Relaxed point defects in Cu2ZnSiSe4 (Pmn21)

Each is one defect in a periodic cell, named by the atoms that it adds and removes. Nearby atoms may have rearranged, and its site needn't be the most stable one. Unless it was free, the lattice is the bulk crystal's, which may come from another functional.

One Cu vacancy (Cu15Se32Si8Zn8), relaxed in PBEsol:
63
Lattice="7.7043 6.7126 -6.4082 7.7043 -6.7126 -6.4082 -7.7043 -6.7126 -6.4082" pbc="T T T"
Se 5.726 -5.622 -16.876
Zn 7.783 -4.41 -16.121
Cu 5.778 -7.873 -16.031
Se 3.858 -4.571 -13.77
Se 5.823 -7.812 -13.654
Se 9.553 -1.086 -13.662
Se 1.853 -7.803 -13.646
Se 7.703 -4.404 -13.649
Se 5.832 -1.065 -13.642
Se 13.559 -1.074 -13.649
Se 1.821 -0.994 -13.605
Zn 3.84 -9.138 -12.899
Zn 3.781 -2.294 -12.911
Zn 11.564 -2.321 -12.872
Si 7.688 -2.229 -12.882
Cu 1.916 -5.551 -12.825
Cu 5.797 -5.555 -12.819
Se -0.019 -8.846 -10.577
Se 0.013 -2.137 -10.576
Se 7.702 -2.144 -10.564
Se 2.042 1.11 -10.577
Se 2.003 -5.635 -10.451
Se 5.703 1.09 -10.463
Se 9.706 1.08 -10.456
Se 3.857 -9.038 -10.431
Se -1.991 -5.631 -10.447
Se 5.726 -5.62 -10.446
Se 3.833 -2.307 -10.434
Se 11.561 -2.314 -10.415
Si 3.86 -4.481 -9.678
Zn 0.001 -4.382 -9.67
Si 3.821 2.203 -9.668
Si 11.57 2.223 -9.679
Zn 7.699 2.327 -9.679
Cu -1.951 -7.88 -9.604
Cu 1.936 -7.895 -9.63
Cu 5.758 -7.876 -9.612
Zn 7.721 -4.382 -9.585
Cu 5.754 -1.164 -9.63
Cu 9.642 -1.169 -9.607
Cu 1.935 -1.083 -9.644
Se -4.015 -4.672 -7.361
Se 3.872 -4.589 -7.361
Se 1.845 -1.073 -7.263
Se 5.836 -1.08 -7.257
Se 3.848 2.135 -7.348
Se -0.021 -4.405 -7.21
Se 7.849 -4.421 -7.156
Se 7.699 2.299 -7.223
Zn 3.842 -2.328 -6.474
Si 7.688 -2.259 -6.493
Si -0.008 -2.222 -6.472
Si 7.736 4.489 -6.495
Cu -2 -5.488 -6.436
Cu 1.912 -5.544 -6.421
Cu 5.869 -5.502 -6.444
Cu 1.904 1.17 -6.401
Cu 5.787 1.161 -6.405
Se 0.008 -2.122 -4.154
Se 3.833 -2.307 -4.012
Se 2.004 1.09 -4.042
Si 3.863 2.224 -3.22
Cu 1.934 -1.149 -3.144
